Relaxed structures from a DFT study of Pb on Si's site at the extrinsic stacking fault on (111) in SiC (F-43m)

They can include metastable forms and reference structures, such as a clean host or a free molecule. Learned potentials proposed many of the starting structures, and made any amorphous part.

A guest at one site (C120PbSi119), relaxed in r2SCAN:
240
Lattice="9.2414 -5.3355 0 0 10.671 0 0 0 25.1666" pbc="T T T"
C 4.622 -2.668 1.877
C 7.702 -2.668 1.877
C 0.001 0 1.878
C 3.08 0 1.877
C 6.161 0 1.876
C 1.54 2.667 1.877
C 4.621 2.667 1.877
C 7.702 2.668 1.877
C 0.001 5.336 1.877
C 3.081 5.335 1.876
C 6.162 5.335 1.877
C 1.541 8.004 1.877
Si 6.162 -3.557 2.503
Si 1.541 -0.889 2.503
Si 4.621 -0.889 2.501
Si 7.702 -0.89 2.501
Si 0.001 1.778 2.503
Si 3.08 1.778 2.503
Si 6.162 1.779 2.501
Si 1.541 4.446 2.501
Si 4.622 4.446 2.501
Si 7.702 4.446 2.503
Si 0.001 7.115 2.503
Si 3.081 7.114 2.501
C 6.162 -3.557 4.388
C 1.541 -0.889 4.389
C 4.621 -0.888 4.385
C 7.702 -0.89 4.385
C 0.001 1.778 4.389
C 3.081 1.778 4.388
C 6.163 1.779 4.385
C 1.541 4.445 4.385
C 4.622 4.447 4.385
C 7.702 4.446 4.389
C 0.001 7.115 4.388
C 3.08 7.114 4.385
Si 7.703 -4.447 5.016
Si 3.081 -1.779 5.012
Si 6.16 -1.778 5.01
Si 1.54 0.889 5.016
Si 4.623 0.891 5.01
Si 7.702 0.887 5.01
Si 0.001 3.557 5.012
Si 3.083 3.558 5.01
Si 6.161 3.557 5.012
Si 1.541 6.223 5.01
Si 4.62 6.226 5.01
Si 0.001 8.894 5.016
C 7.702 -4.446 6.903
C 3.081 -1.778 6.897
C 6.157 -1.777 6.893
C 1.541 0.889 6.903
C 4.625 0.892 6.893
C 7.702 0.884 6.893
C 0.001 3.557 6.897
C 3.086 3.559 6.893
C 6.162 3.557 6.897
C 1.54 6.22 6.893
C 4.617 6.228 6.893
C 0.001 8.893 6.903
Si 4.62 -2.667 7.525
Si 7.695 -2.663 7.517
Si 0.001 0 7.538
Si 3.089 0.003 7.517
Si 6.162 0 7.522
Si 1.547 2.673 7.517
Si 4.623 2.669 7.525
Si 7.701 2.66 7.517
Si 0.001 5.334 7.525
Si 3.081 5.336 7.522
Si 6.154 5.339 7.517
Si 1.542 7.995 7.517
C 4.621 -2.668 9.414
C 7.69 -2.656 9.395
C 0.001 0 9.444
C 3.097 0.005 9.395
C 6.162 0 9.408
C 1.553 2.679 9.395
C 4.621 2.668 9.414
C 7.698 2.651 9.395
C 0.001 5.336 9.414
C 3.081 5.336 9.408
C 6.145 5.34 9.395
C 1.545 7.987 9.395
Si 6.163 -3.558 10.041
Si 1.58 -0.912 10.011
Si 4.63 -0.89 10.046
Si 7.698 -0.881 10.046
Si 0.001 1.824 10.011
Si 3.08 1.778 10.041
Si 6.156 1.771 10.046
Si 4.612 4.445 10.046
Si 7.663 4.424 10.011
Si 1.544 4.455 10.046
Si 0.001 7.115 10.041
Si 3.087 7.107 10.046
C 6.171 -3.563 11.941
C 1.752 -1.011 11.859
C 4.659 -0.899 11.944
C 7.692 -0.851 11.944
C 3.071 1.773 11.941
C 6.134 1.751 11.944
C 0.001 2.023 11.859
C 7.49 4.324 11.859
C 4.583 4.436 11.944
C 1.551 4.484 11.944
C 0.001 7.126 11.941
C 3.109 7.086 11.944
Si 4.631 -2.673 12.57
Si 7.684 -2.614 12.566
Pb 0.001 0 12.595
Si 3.136 -0.011 12.566
Si 6.161 0 12.575
Si 7.664 2.626 12.566
Si 1.558 2.721 12.566
Si 4.612 2.662 12.57
Si 0.001 5.346 12.57
Si 3.081 5.336 12.575
Si 6.106 5.324 12.566
Si 1.578 7.961 12.566
C 4.623 -2.668 14.463
C 7.703 -2.669 14.464
C 3.079 0 14.464
C 6.161 0 14.465
C 1.539 2.666 14.464
C 4.62 2.667 14.463
C 7.702 2.67 14.464
C 0 5.337 14.463
C 3.081 5.336 14.465
C 6.163 5.335 14.464
C 1.54 8.005 14.464
C 0 0 14.743
Si 3.082 -1.779 15.1
Si 6.161 -1.777 15.1
Si 4.622 0.889 15.1
Si 7.701 0.888 15.1
Si 0 3.558 15.1
Si 3.081 3.558 15.1
Si 6.161 3.557 15.1
Si 1.542 6.224 15.1
Si 4.62 6.224 15.1
Si 7.678 -4.432 15.159
Si 1.565 0.903 15.159
Si 0 8.865 15.159
C 7.682 -4.435 17.036
C 3.079 -1.777 16.997
C 6.16 -1.777 16.994
C 1.561 0.901 17.036
C 4.623 0.89 16.994
C 7.701 0.887 16.994
C 0 3.555 16.997
C 3.082 3.559 16.994
C 6.163 3.558 16.997
C 1.541 6.223 16.994
C 4.619 6.226 16.994
C 0 8.87 17.036
Si 4.62 -2.667 17.62
Si 7.697 -2.66 17.636
Si 0 0 17.629
Si 3.09 0 17.636
Si 6.161 0 17.62
Si 1.545 2.676 17.636
Si 4.622 2.668 17.62
Si 7.697 2.66 17.636
Si 0 5.335 17.62
Si 3.081 5.336 17.62
Si 6.152 5.336 17.636
Si 1.545 7.996 17.636
C 4.622 -2.668 19.508
C 7.701 -2.662 19.517
C 0 0 19.514
C 3.086 -0.003 19.517
C 6.161 0 19.508
C 1.541 2.673 19.517
C 4.62 2.667 19.508
C 7.697 2.665 19.517
C 0 5.337 19.508
C 3.081 5.336 19.508
C 6.156 5.333 19.517
C 1.545 8.001 19.517
Si 6.161 -3.557 20.138
Si 1.542 -0.89 20.139
Si 4.624 -0.891 20.139
Si 7.702 -0.886 20.139
Si 0 1.78 20.139
Si 3.081 1.779 20.138
Si 6.158 1.777 20.139
Si 1.54 4.45 20.139
Si 4.618 4.444 20.139
Si 7.7 4.446 20.139
Si 0 7.114 20.138
Si 3.084 7.113 20.139
C 6.161 -3.557 22.023
C 1.541 -0.89 22.024
C 4.623 -0.89 22.023
C 7.702 -0.887 22.023
C 0 1.779 22.024
C 3.081 1.779 22.023
C 6.159 1.778 22.023
C 1.54 4.448 22.023
C 4.619 4.445 22.023
C 7.701 4.446 22.024
C 0 7.114 22.023
C 3.083 7.113 22.023
Si 7.702 -4.446 22.648
Si 3.082 -1.779 22.648
Si 6.162 -1.779 22.649
Si 1.541 0.889 22.648
Si 4.621 0.888 22.649
Si 7.701 0.89 22.649
Si 0 3.558 22.648
Si 3.08 3.557 22.649
Si 6.16 3.556 22.648
Si 1.541 6.226 22.649
Si 4.622 6.224 22.649
Si 0 8.893 22.648
C 7.702 -4.446 24.533
C 3.081 -1.779 24.533
C 6.162 -1.779 24.534
C 1.541 0.889 24.533
C 4.621 0.889 24.534
C 7.701 0.89 24.534
C 0 3.557 24.533
C 3.08 3.557 24.534
C 6.161 3.557 24.533
C 1.541 6.225 24.534
C 4.622 6.224 24.534
C 0 8.893 24.533
Si 4.622 -2.668 25.159
Si 7.702 -2.668 25.159
Si 0 0 25.159
Si 3.081 0 25.159
Si 6.161 0 25.158
Si 1.54 2.668 25.159
Si 4.621 2.667 25.159
Si 7.702 2.668 25.159
Si 0 5.336 25.159
Si 3.081 5.336 25.158
Si 6.162 5.335 25.159
Si 1.541 8.004 25.159

A guest at one site (C120PbSi119), relaxed in r2SCAN:
240
Lattice="9.2414 -5.3355 0 0 10.671 0 0 0 25.1666" pbc="T T T"
Si 7.703 -2.669 -0.001
Si 0 0 -0.002
Si 3.081 0 -0.002
Si 1.541 2.668 -0.002
Si 4.62 2.667 -0.001
Si 1.541 8.005 -0.001
C 4.622 -2.668 1.881
C 7.703 -2.668 1.883
C 0 0 1.883
C 3.081 0 1.883
C 6.162 -0.001 1.881
C 1.541 2.668 1.883
C 4.62 2.667 1.883
C 7.701 2.667 1.881
C 0.001 5.336 1.881
C 3.081 5.336 1.881
C 6.161 5.335 1.881
C 1.541 8.004 1.883
Si 6.162 -3.557 2.507
Si 1.541 -0.889 2.509
Si 4.622 -0.89 2.507
Si 7.702 -0.89 2.507
Si 0.001 1.778 2.509
Si 3.081 1.778 2.509
Si 6.161 1.778 2.507
Si 1.541 4.447 2.507
Si 4.621 4.446 2.507
Si 7.701 4.446 2.507
Si 0 7.115 2.507
Si 3.081 7.115 2.507
C 6.162 -3.557 4.392
C 1.541 -0.889 4.394
C 4.622 -0.89 4.393
C 7.702 -0.89 4.392
C 0.001 1.778 4.394
C 3.081 1.778 4.394
C 6.161 1.778 4.392
C 1.541 4.447 4.393
C 4.621 4.446 4.392
C 7.701 4.446 4.393
C 0.001 7.115 4.392
C 3.081 7.115 4.392
Si 7.702 -4.447 5.019
Si 3.081 -1.778 5.019
Si 6.162 -1.779 5.017
Si 1.541 0.889 5.02
Si 4.621 0.889 5.019
Si 7.702 0.889 5.015
Si 0.001 3.557 5.019
Si 3.081 3.557 5.019
Si 6.161 3.556 5.017
Si 1.541 6.226 5.017
Si 4.621 6.225 5.015
Si 0 8.893 5.019
C 7.701 -4.447 6.904
C 3.081 -1.779 6.904
C 6.162 -1.779 6.903
C 1.541 0.889 6.906
C 4.621 0.889 6.904
C 7.702 0.889 6.897
C 0.001 3.557 6.904
C 3.081 3.557 6.904
C 6.16 3.556 6.903
C 1.541 6.226 6.903
C 4.621 6.225 6.897
C 0 8.892 6.904
Si 7.702 -2.668 7.53
Si 0 0 7.531
Si 3.081 0 7.531
Si 6.164 0 7.525
Si 9.24 0.002 7.525
Si 1.541 2.668 7.531
Si 4.621 2.667 7.53
Si 7.7 2.665 7.525
Si 3.083 5.338 7.525
Si 6.159 5.336 7.525
Si 1.541 8.004 7.53
Si 4.622 8.001 7.525
C 7.702 -2.668 9.416
C 3.084 -0.002 9.417
C 6.167 0 9.408
C 9.239 0.005 9.408
C 1.541 2.671 9.417
C 4.62 2.667 9.416
C 7.698 2.663 9.408
C 3.084 5.341 9.408
C 6.155 5.335 9.408
C 9.239 5.334 9.417
C 1.541 8.004 9.416
C 4.624 7.998 9.408
Si 1.541 -0.89 10.047
Si 4.634 -0.897 10.031
Si 7.705 -0.889 10.046
Si 0 1.779 10.047
Si 3.081 1.779 10.047
Si 6.159 1.775 10.046
Si 9.24 1.782 10.046
Si 4.617 4.446 10.046
Si 7.689 4.439 10.031
Si 1.541 4.461 10.031
Si 3.083 7.117 10.046
Si 6.163 7.111 10.046
C 1.541 -0.887 11.943
C 4.649 -0.906 11.908
C 7.711 -0.891 11.94
C 0.003 1.777 11.943
C 3.079 1.777 11.943
C 6.155 1.771 11.94
C 9.238 1.788 11.94
C 4.611 4.445 11.94
C 7.673 4.43 11.908
C 1.541 4.479 11.908
C 3.084 7.123 11.94
C 6.168 7.106 11.94
Si 3.119 -0.022 12.526
Si 1.541 2.712 12.526
Si 9.204 5.314 12.526
Si 4.633 -2.673 12.564
Si 7.706 -2.67 12.569
Si 6.172 -0.007 12.564
Si 4.617 2.665 12.569
Si 7.69 2.662 12.564
Si 0.001 5.348 12.564
Si 3.08 5.349 12.564
Si 6.151 5.328 12.564
Si 1.541 8.008 12.569
C 3.293 -0.123 14.368
C 1.541 2.913 14.368
C 9.03 5.213 14.368
C 7.714 -2.675 14.461
C 6.2 -0.014 14.455
C 9.235 0.041 14.455
C 7.669 2.641 14.455
C 4.609 2.661 14.461
C 6.122 5.321 14.455
C 3.088 5.377 14.455
C 1.541 8.018 14.461
C 4.653 7.977 14.455
Si 6.175 -1.786 15.092
Si 9.23 -1.721 15.085
Pb 1.541 0.889 15.1
Si 4.677 0.871 15.085
Si 7.702 0.889 15.091
Si 6.148 3.549 15.092
Si 9.198 3.518 15.085
Si 3.093 3.614 15.085
Si 1.541 6.24 15.092
Si 4.621 6.225 15.091
Si 7.646 6.207 15.085
Si 3.124 8.854 15.085
C 3.085 -1.774 16.987
C 6.165 -1.781 16.988
C 4.62 0.884 16.987
C 7.702 0.889 16.99
C 0.006 3.559 16.987
C 3.075 3.559 16.987
C 6.158 3.555 16.988
C 9.238 3.561 16.987
C 1.541 6.229 16.988
C 4.621 6.225 16.99
C 7.703 6.219 16.987
C 1.541 0.889 17.255
Si 4.625 -2.668 17.618
Si 7.706 -2.67 17.613
Si 6.164 -0.003 17.618
Si 4.617 2.665 17.613
Si 7.698 2.667 17.618
Si 0.002 5.339 17.618
Si 3.079 5.339 17.618
Si 6.159 5.332 17.618
Si 1.541 8.008 17.613
Si 3.104 -0.013 17.678
Si 1.541 2.694 17.678
Si 9.219 5.322 17.678
C 4.625 -2.668 19.508
C 7.705 -2.669 19.504
C 6.164 -0.003 19.508
C 4.618 2.666 19.504
C 7.698 2.667 19.508
C 0.002 5.339 19.508
C 3.079 5.339 19.508
C 6.159 5.333 19.508
C 1.541 8.007 19.504
C 3.1 -0.011 19.55
C 1.541 2.69 19.55
C 9.223 5.325 19.55
Si 6.164 -3.559 20.134
Si 7.705 -0.89 20.134
Si 6.159 1.776 20.134
Si 4.618 4.446 20.134
Si -0.001 7.117 20.134
Si 3.082 7.117 20.134
Si 9.239 -3.555 20.151
Si 4.633 -0.896 20.155
Si 3.084 1.78 20.151
Si 7.689 4.439 20.155
Si 1.541 4.46 20.155
Si 1.541 9.779 20.151
C 6.163 -3.558 22.022
C 9.24 -3.556 22.033
C 4.629 -0.894 22.036
C 7.704 -0.89 22.022
C 3.082 1.779 22.033
C 6.16 1.777 22.022
C 4.619 4.446 22.022
C 7.694 4.442 22.036
C 1.541 4.455 22.036
C 0 7.116 22.022
C 3.081 7.116 22.022
C 1.541 9.78 22.033
Si 7.702 0.889 22.648
Si 4.621 6.225 22.648
Si 3.083 -1.779 22.655
Si 6.167 -1.781 22.655
Si 1.541 0.889 22.656
Si 4.623 0.887 22.655
Si 0.001 3.559 22.655
Si 3.08 3.559 22.655
Si 6.156 3.554 22.655
Si 9.239 3.556 22.655
Si 1.541 6.231 22.655
Si 7.7 6.223 22.655
C 7.701 -4.447 24.539
C 3.082 -1.779 24.539
C 6.165 -1.78 24.539
C 1.541 0.889 24.54
C 4.622 0.889 24.539
C 7.702 0.889 24.534
C 0.001 3.558 24.539
C 3.081 3.558 24.539
C 6.158 3.555 24.539
C 1.541 6.228 24.539
C 4.621 6.225 24.534
C 0 8.892 24.539
Si 4.623 -2.668 25.163
Si 6.163 -0.001 25.163
Si 7.7 2.667 25.163
Si 0.001 5.337 25.163
Si 3.081 5.337 25.163
Si 6.16 5.335 25.163

A guest at one site (C120PbSi119), relaxed in r2SCAN:
240
Lattice="9.2414 -5.3355 0 0 10.671 0 0 0 25.1666" pbc="T T T"
C 7.7 -2.668 1.874
C 0.002 0.001 1.87
C 3.08 0 1.873
C 6.159 0.001 1.87
C 1.54 2.667 1.873
C 4.62 2.667 1.873
C 7.702 2.668 1.874
C -0.001 5.335 1.874
C 3.08 5.332 1.87
C 6.162 5.335 1.874
C 1.54 8.002 1.874
C 4.621 8.002 1.874
Si 6.161 -3.558 2.502
Si 1.54 -0.89 2.498
Si 4.62 -0.89 2.498
Si 7.697 -0.887 2.496
Si 0 1.778 2.498
Si 3.08 1.778 2.499
Si 6.16 1.778 2.498
Si 1.54 4.445 2.498
Si 4.62 4.445 2.498
Si 7.705 4.448 2.496
Si 0 7.113 2.502
Si 3.08 7.108 2.496
C 6.161 -3.558 4.389
C 1.542 -0.89 4.383
C 4.618 -0.89 4.383
C 7.692 -0.884 4.377
C 0.001 1.78 4.383
C 3.08 1.778 4.386
C 6.16 1.78 4.383
C 1.539 4.444 4.383
C 4.622 4.444 4.383
C 7.711 4.451 4.377
C 0 7.113 4.389
C 3.08 7.102 4.377
Si 7.705 -4.444 5.013
Si 6.157 -1.777 5.013
Si 9.229 -1.772 4.997
Si 1.54 0.889 5.012
Si 4.62 0.889 5.012
Si 7.697 0.891 5.013
Si 3.08 3.556 5.012
Si 6.174 3.564 4.997
Si 1.54 6.22 5.013
Si 4.621 6.22 5.013
Si 0.004 8.894 5.013
Si 3.08 8.877 4.997
C 7.708 -4.44 6.902
C 6.152 -1.776 6.902
C 9.214 -1.763 6.869
C 1.543 0.89 6.903
C 4.618 0.89 6.903
C 7.694 0.895 6.902
C 3.08 3.554 6.903
C 6.188 3.572 6.869
C 1.538 6.215 6.902
C 4.623 6.215 6.902
C 0.009 8.895 6.902
C 3.08 8.861 6.869
Si 7.691 -2.661 7.526
Si 0.005 0.002 7.533
Si 3.08 -0.044 7.489
Si 6.156 0.002 7.533
Si 9.23 0.005 7.526
Si 1.503 2.689 7.489
Si 4.658 2.689 7.489
Si 7.711 2.674 7.526
Si 3.081 5.33 7.533
Si 6.172 5.34 7.526
Si 1.541 7.99 7.526
Si 4.62 7.99 7.526
C 3.081 -0.247 9.331
C 1.327 2.79 9.331
C 4.834 2.79 9.331
C 7.662 -2.654 9.418
C 0.013 0.007 9.424
C 6.148 0.007 9.424
C 9.209 0.026 9.418
C 7.74 2.682 9.418
C 3.081 5.32 9.424
C 6.193 5.362 9.418
C 1.533 7.962 9.418
C 4.628 7.962 9.418
Si 9.186 -3.539 10.048
Si 4.633 -0.947 10.048
Si 6.217 1.796 10.048
Si 1.497 4.485 10.048
Si 4.664 4.485 10.048
Si 1.528 9.724 10.048
Si 6.161 -3.558 10.054
Si 7.688 -0.882 10.055
Pb 3.08 1.778 10.06
Si 7.715 4.453 10.055
Si 0 7.113 10.054
Si 3.081 7.098 10.055
C 6.161 -3.558 11.953
C 1.546 -0.891 11.95
C 4.615 -0.891 11.95
C 7.698 -0.888 11.951
C 0.002 1.783 11.95
C 6.159 1.783 11.95
C 1.536 4.442 11.95
C 4.625 4.442 11.95
C 7.705 4.448 11.951
C 0 7.113 11.953
C 3.081 7.109 11.951
C 3.081 1.778 12.216
Si 7.699 -2.665 12.581
Si 0.004 0.002 12.576
Si 3.081 -0.027 12.64
Si 6.157 0.002 12.576
Si 9.237 0 12.581
Si 1.518 2.68 12.64
Si 4.643 2.68 12.64
Si 7.704 2.67 12.581
Si 3.081 5.33 12.576
Si 6.165 5.335 12.581
Si 1.542 7.999 12.581
Si 4.619 7.999 12.581
C 7.699 -2.665 14.469
C 0.003 0.001 14.467
C 3.081 -0.022 14.511
C 6.158 0.001 14.467
C 9.238 0 14.469
C 1.522 2.678 14.511
C 4.639 2.678 14.511
C 7.703 2.67 14.47
C 3.081 5.332 14.467
C 6.165 5.335 14.47
C 1.542 7.999 14.469
C 4.619 7.999 14.469
Si 7.703 -4.444 15.101
Si 6.158 -1.779 15.101
Si 9.23 -1.772 15.121
Si 1.538 0.887 15.117
Si 4.624 0.887 15.117
Si 7.7 0.891 15.101
Si 3.081 3.56 15.117
Si 6.173 3.563 15.121
Si 1.539 6.221 15.101
Si 4.622 6.221 15.101
Si 0.003 8.892 15.101
Si 3.081 8.878 15.121
C 7.703 -4.445 16.994
C 6.159 -1.779 16.994
C 9.234 -1.775 17.007
C 1.539 0.888 17.004
C 4.622 0.888 17.004
C 7.7 0.89 16.994
C 3.081 3.558 17.004
C 6.168 3.56 17.007
C 1.539 6.222 16.994
C 4.622 6.222 16.994
C 0.002 8.892 16.994
C 3.081 8.884 17.007
Si 7.698 -2.668 17.624
Si 3.081 -0.004 17.624
Si 6.162 -0.001 17.623
Si 9.239 0.002 17.624
Si 1.538 2.669 17.624
Si 4.623 2.669 17.624
Si 7.705 2.668 17.624
Si 3.081 5.336 17.623
Si 6.163 5.337 17.624
Si 1.539 7.999 17.624
Si 4.622 7.999 17.624
Si -0.001 10.67 17.623
C 7.7 -2.669 19.508
C 3.081 -0.002 19.508
C 6.162 -0.001 19.507
C 1.54 2.667 19.508
C 4.622 2.667 19.508
C 7.703 2.666 19.508
C 0 5.336 19.508
C 3.081 5.336 19.507
C 6.161 5.336 19.508
C 1.539 8.001 19.508
C 4.622 8.001 19.508
C -0.001 10.67 19.507
Si 6.161 -3.558 20.136
Si 4.621 -0.891 20.133
Si 7.701 -0.89 20.134
Si -0.001 1.778 20.133
Si 3.081 1.778 20.133
Si 6.162 1.778 20.133
Si 1.54 4.446 20.133
Si 4.621 4.446 20.133
Si 7.701 4.445 20.134
Si 0 7.113 20.136
Si 3.081 7.113 20.134
Si 1.54 9.78 20.133
C 6.161 -3.558 22.02
C 4.621 -0.89 22.018
C 7.701 -0.89 22.019
C 0 1.778 22.018
C 3.08 1.778 22.017
C 6.161 1.778 22.018
C 1.54 4.446 22.018
C 4.621 4.446 22.018
C 7.701 4.445 22.019
C 0 7.113 22.02
C 3.08 7.113 22.019
C 1.54 9.781 22.018
Si 7.701 -4.447 22.645
Si 3.08 -1.779 22.644
Si 6.161 -1.779 22.645
Si 1.54 0.889 22.643
Si 4.62 0.889 22.643
Si 7.701 0.888 22.645
Si 0 3.556 22.644
Si 3.08 3.556 22.643
Si 6.161 3.556 22.644
Si 1.54 6.224 22.645
Si 4.621 6.224 22.645
Si 0 8.892 22.645
C 7.701 -4.447 24.529
C 3.08 -1.779 24.53
C 6.161 -1.779 24.529
C 1.541 0.889 24.528
C 4.62 0.889 24.528
C 7.701 0.889 24.529
C 0 3.556 24.53
C 3.08 3.556 24.528
C 6.161 3.556 24.53
C 1.54 6.224 24.529
C 4.621 6.224 24.529
C 0 8.892 24.529
Si 4.621 -2.669 25.155
Si 7.701 -2.669 25.155
Si 0.001 0 25.153
Si 3.08 0 25.154
Si 6.16 0 25.153
Si 1.54 2.667 25.154
Si 4.62 2.667 25.154
Si 7.701 2.667 25.155
Si 0 5.335 25.155
Si 3.08 5.334 25.153
Si 6.161 5.335 25.155
Si 1.54 8.002 25.155

A guest at one site (C120PbSi119), relaxed in r2SCAN:
240
Lattice="9.2414 -5.3355 0 0 10.671 0 0 0 25.1666" pbc="T T T"
Si 4.626 -2.671 0.004
Si 7.702 -2.665 0.004
Si 0 0 0.004
Si 3.082 -0.002 0.004
Si 1.539 2.67 0.004
Si 4.615 2.665 0.004
Si 7.699 2.667 0.004
Si 0 5.341 0.004
Si 6.159 5.334 0.004
Si 1.542 8.002 0.004
C 4.624 -2.67 1.888
C 7.701 -2.667 1.888
C 0 0 1.888
C 3.081 -0.001 1.888
C 6.161 0 1.884
C 1.54 2.669 1.888
C 4.617 2.666 1.888
C 7.7 2.667 1.888
C 0 5.339 1.888
C 3.08 5.335 1.884
C 6.16 5.335 1.888
C 1.541 8.003 1.888
Si 6.162 -3.558 2.514
Si 1.54 -0.89 2.513
Si 4.622 -0.89 2.512
Si 7.701 -0.888 2.512
Si 0 1.779 2.513
Si 3.079 1.778 2.514
Si 6.159 1.778 2.512
Si 1.54 4.448 2.512
Si 4.619 4.445 2.512
Si 7.701 4.446 2.513
Si 0 7.115 2.514
Si 3.082 7.113 2.512
C 6.162 -3.558 4.398
C 1.54 -0.889 4.398
C 4.621 -0.89 4.397
C 7.701 -0.889 4.397
C 0 1.778 4.398
C 3.079 1.778 4.398
C 6.16 1.778 4.397
C 1.54 4.447 4.397
C 4.62 4.446 4.397
C 7.701 4.446 4.398
C 0 7.115 4.398
C 3.081 7.114 4.397
Si 7.701 -4.447 5.024
Si 3.081 -1.779 5.022
Si 6.161 -1.779 5.022
Si 1.54 0.889 5.024
Si 4.62 0.889 5.022
Si 7.701 0.89 5.022
Si 0 3.557 5.022
Si 3.08 3.557 5.022
Si 6.16 3.557 5.022
Si 1.54 6.225 5.022
Si 4.621 6.224 5.022
Si 0 8.893 5.024
C 7.701 -4.447 6.909
C 3.081 -1.779 6.907
C 6.162 -1.779 6.907
C 1.54 0.889 6.909
C 4.62 0.889 6.907
C 7.701 0.89 6.907
C 0 3.557 6.907
C 3.08 3.557 6.907
C 6.16 3.557 6.907
C 1.54 6.225 6.907
C 4.621 6.224 6.907
C 0 8.893 6.909
Si 4.621 -2.668 7.531
Si 7.702 -2.668 7.533
Si 0 0 7.534
Si 3.08 -0.001 7.533
Si 6.161 0 7.531
Si 1.54 2.668 7.533
Si 4.62 2.667 7.531
Si 7.701 2.668 7.533
Si 0 5.336 7.531
Si 3.08 5.335 7.531
Si 6.161 5.335 7.533
Si 1.54 8.004 7.533
C 4.622 -2.669 9.414
C 7.702 -2.668 9.418
C 0 0 9.419
C 3.08 -0.001 9.418
C 6.161 0 9.414
C 1.539 2.668 9.418
C 4.62 2.667 9.414
C 7.7 2.668 9.418
C 0 5.336 9.414
C 3.08 5.335 9.414
C 6.161 5.335 9.418
C 1.541 8.004 9.418
Si 6.16 -3.557 10.047
Si 4.622 -0.891 10.044
Si 7.702 -0.887 10.044
Si 3.081 1.778 10.047
Si 6.158 1.778 10.044
Si 1.54 4.448 10.044
Si 4.619 4.444 10.044
Si 0 7.113 10.047
Si 3.083 7.113 10.044
Si 1.539 -0.889 10.05
Si 0 1.777 10.05
Si 7.702 4.447 10.05
C 6.161 -3.557 11.937
C 1.54 -0.889 11.943
C 4.625 -0.893 11.933
C 7.702 -0.884 11.933
C 0 1.778 11.943
C 3.08 1.778 11.937
C 6.156 1.776 11.933
C 4.616 4.443 11.933
C 7.701 4.446 11.943
C 1.539 4.451 11.933
C 0 7.114 11.937
C 3.085 7.112 11.933
Si 4.622 -2.669 12.563
Si 7.7 -2.66 12.555
Si 0 0 12.577
Si 3.088 -0.003 12.555
Si 6.161 0 12.559
Si 1.541 2.676 12.555
Si 4.619 2.666 12.563
Si 7.694 2.663 12.555
Si 0 5.337 12.563
Si 3.08 5.335 12.559
Si 6.153 5.332 12.555
Si 1.547 7.998 12.555
C 7.697 -2.652 14.432
C 3.096 -0.005 14.432
C 6.161 0 14.444
C 1.544 2.684 14.432
C 7.689 2.656 14.432
C 3.08 5.335 14.444
C 6.145 5.331 14.432
C 1.552 7.991 14.432
C 4.621 -2.668 14.452
C 0 0 14.481
C 4.621 2.668 14.452
C 0 5.335 14.452
Si 7.662 -4.424 15.049
Si 1.579 0.911 15.049
Si 0 8.847 15.048
Si 3.079 -1.778 15.079
Si 6.156 -1.772 15.084
Si 4.629 0.89 15.084
Si 7.697 0.881 15.084
Si 0 3.555 15.079
Si 3.086 3.564 15.084
Si 6.162 3.557 15.079
Si 1.544 6.216 15.084
Si 4.612 6.226 15.084
C 7.49 -4.325 16.897
C 1.751 1.011 16.897
C 0 8.649 16.897
C 3.071 -1.773 16.978
C 6.133 -1.751 16.981
C 4.658 0.899 16.981
C 7.691 0.851 16.981
C 0 3.546 16.978
C 3.108 3.585 16.981
C 6.171 3.562 16.978
C 1.55 6.187 16.981
C 4.583 6.234 16.981
Si 4.611 -2.663 17.607
Si 7.664 -2.626 17.604
Pb 0 0 17.638
Si 3.135 0.011 17.604
Si 6.161 0 17.614
Si 7.683 2.614 17.604
Si 1.577 2.71 17.604
Si 4.63 2.673 17.607
Si 0 5.325 17.607
Si 3.08 5.335 17.614
Si 6.106 5.346 17.604
Si 1.558 7.95 17.604
C 4.62 -2.667 19.5
C 7.702 -2.669 19.502
C 3.079 -0.001 19.502
C 6.161 0 19.506
C 1.539 2.667 19.502
C 4.621 2.668 19.5
C 7.701 2.669 19.502
C 0 5.334 19.5
C 3.08 5.335 19.506
C 6.162 5.335 19.502
C 1.54 8.005 19.502
C 0 0 19.786
Si 6.16 -3.557 20.131
Si 4.622 -0.891 20.134
Si 7.701 -0.888 20.134
Si 3.081 1.779 20.131
Si 6.159 1.778 20.134
Si 1.54 4.448 20.134
Si 4.619 4.445 20.134
Si 0 7.113 20.131
Si 3.082 7.114 20.134
Si 1.564 -0.903 20.194
Si 0 1.806 20.194
Si 7.677 4.432 20.194
C 6.162 -3.558 22.021
C 4.622 -0.892 22.024
C 7.702 -0.886 22.024
C 3.079 1.778 22.021
C 6.157 1.778 22.024
C 1.539 4.449 22.024
C 4.619 4.443 22.024
C 0 7.115 22.021
C 3.083 7.114 22.024
C 1.56 -0.901 22.067
C 0 1.802 22.067
C 7.681 4.434 22.067
Si 6.164 -1.779 22.65
Si 4.619 0.887 22.65
Si 7.7 0.892 22.65
Si 3.077 3.557 22.65
Si 1.541 6.227 22.65
Si 4.622 6.222 22.65
Si 7.698 -4.445 22.666
Si 3.093 -1.786 22.672
Si 1.543 0.891 22.666
Si 6.148 3.55 22.672
Si 0 3.571 22.672
Si 0 8.889 22.666
C 7.699 -4.445 24.548
C 6.163 -1.779 24.538
C 1.542 0.89 24.548
C 4.619 0.888 24.538
C 7.701 0.891 24.538
C 3.078 3.556 24.538
C 1.54 6.226 24.538
C 4.622 6.223 24.538
C 0 8.89 24.548
C 3.088 -1.783 24.552
C 0 3.566 24.552
C 6.153 3.552 24.552
Si 6.161 0 25.164
Si 3.08 5.335 25.164
